Relaxed surfaces of Se6AlIn2Cs2Rb (C2)

Miller indices refer to the conventional cell with roughly a = 11.4 Å, b = 11.3 Å, c = 24.5 Å, beta = 90.2°. A slab's termination, or an adsorbate's site, needn't be the most stable one. Unless it was free, the lattice is the bulk crystal's, which may come from another functional.

A (13-1) slab (12 Al, 24 Cs, 24 In, 12 Rb and 72 Se atoms), relaxed in r2SCAN+rVV10 with the first 57 atoms held:
144
Lattice="17.9828 0 0 7.2278 24.8937 0 0 0 26.9263" pbc="T T F"
Se 10.769 9.923 11.476
Se 17.297 18.049 11.55
Se 9.932 23.472 11.482
In 8.989 5.6 11.61
Se 8.118 18.042 11.619
Se 18.8 23.586 11.62
In 23.422 24.799 11.748
Se 4.446 7.189 11.811
Se 13.755 6.928 11.878
Se 12.452 20.524 11.934
In 6.246 13.699 11.958
Se 19.877 14.732 12.049
Se 10.876 14.797 12.003
Se 7.093 3.901 12.111
Se 21.632 20.451 12.074
Cs 16.245 4.348 12.466
Se 4.487 11.949 12.643
Rb 13.3 12.505 12.698
Cs 5.397 0.779 12.769
Se 14.312 1.311 12.88
Rb 7.235 9.001 12.946
In 11.72 8.065 12.982
Al 2.723 8.357 13.025
Se 15.376 23.235 13.117
Rb 16.324 9.116 13.223
In 9.033 16.188 13.164
In 18.028 16.155 13.17
Cs 22.444 17.148 13.336
In 5.384 5.372 13.399
Cs 13.401 17.282 13.39
Se 24.346 23.058 13.411
Se 18.873 6.878 13.544
Al 19.87 24.584 13.506
Al 20.637 13.147 13.698
Se 9.785 6.59 13.842
Se 15.965 14.735 13.758
Cs 9.102 20.728 13.792
Cs 17.995 20.739 13.859
In 13.484 21.739 14.012
Al 22.457 21.706 13.958
Se 3.606 3.615 14.056
Se 7.156 14.731 14.141
Cs 12.628 4.237 14.208
Cs 1.761 0.557 14.44
Rb 9.936 12.42 14.353
Se 18.852 11.697 14.455
Se 10.956 1.001 14.646
Se 3.577 9.405 15.034
Se 12.57 9.422 14.997
Se 20.723 22.955 15.04
Se 10.105 17.531 15.108
In 1.797 5.082 15.168
Se 18.908 17.525 15.177
Se 11.608 23.068 15.178
In 16.229 24.281 15.306
Se 6.563 6.41 15.436
Se 15.237 6.671 15.369
In 12.83 14.553 7.941
Se 2.976 7.608 8.044
Se 2.495 0.932 8.102
Se 11.563 7.442 8.231
In 11.337 23.901 8.213
Se 9.302 15.184 8.408
Se 19.549 21.087 8.436
Se 10.815 21.421 8.391
Se 18.018 14.848 8.573
Cs 5.565 5.34 8.866
Se 14.786 4.397 9.014
Rb 13.9 9.579 9.137
Se 11.747 12.391 9.212
Cs 13.02 1.436 9.265
Rb 20.817 13.066 9.4
In 19.125 8.462 9.454
Cs 20.268 17.791 9.502
Se 22.668 23.782 9.529
Cs 11.372 17.888 9.65
Se 13.427 23.842 9.683
In 12.797 5.662 9.798
Al 10.213 8.357 9.836
Rb 5.123 9.778 9.772
Se 16.76 7.961 9.897
In 7.575 16.22 9.891
Se 8.046 7.509 10.004
In 16.456 16.139 9.952
Cs 16.388 21.292 9.977
Al 9.932 13.573 10.146
Al 1.737 0.258 10.208
Se 5.211 15.425 10.172
Cs 6.813 21.107 10.241
Se 14.053 15.534 10.321
In 20.676 22.202 10.352
Cs 1.651 4.966 10.499
Al 11.796 22.198 10.467
Se 10.829 4.108 10.602
Se 8.044 12.217 10.82
Se 18.184 1.624 11.197
Cs 9.167 1.163 11.26
Rb 17.422 12.548 11.334
Se 19.905 9.99 11.407
Se 23.342 20.037 15.447
In 17.117 13.241 15.567
Se 21.648 14.252 15.557
Se 17.875 3.379 15.676
Se 14.446 19.954 15.683
Se 12.717 13.686 15.795
Cs 8.985 3.847 15.894
Se 15.643 11.126 15.878
Rb 6.08 11.944 15.976
Se 7.092 0.852 16.242
Cs 16.148 0.382 16.42
Al 13.28 7.668 16.496
Rb 18.22 8.645 16.51
Al 13.444 11.585 16.516
In 15.816 4.538 16.597
In 4.63 7.71 16.67
In 19.893 15.744 16.847
In 10.699 15.401 16.911
Se 8.362 22.627 16.852
Se 17.16 22.471 16.962
Al 12.574 24.237 17.041
Se 11.504 6.252 17.058
Se 8.825 13.745 17.248
Cs 15.147 16.355 17.226
Cs 6.568 16.619 17.247
Al 14.98 21.694 17.163
In 24.064 21.766 17.294
Se 2.582 6.17 17.386
Cs 4.922 3.538 17.621
Cs 20.278 20.005 17.568
Rb 20.587 11.769 17.662
Cs 10.959 20.211 17.744
Se 3.475 0.433 17.819
Rb 9.33 8.928 17.848
Se 17.976 14.206 17.767
Se 14.169 3.242 17.863
Cs 19.707 24.822 18.053
Se 5.783 9.333 18.215
Se 14.226 8.713 18.431
Se 12.716 10.562 18.545
Se 11.904 16.84 18.537
Se 21.25 16.815 18.65
Se 13.525 22.651 18.629
Se 22.356 22.613 18.835
In 12.948 5.588 19.369
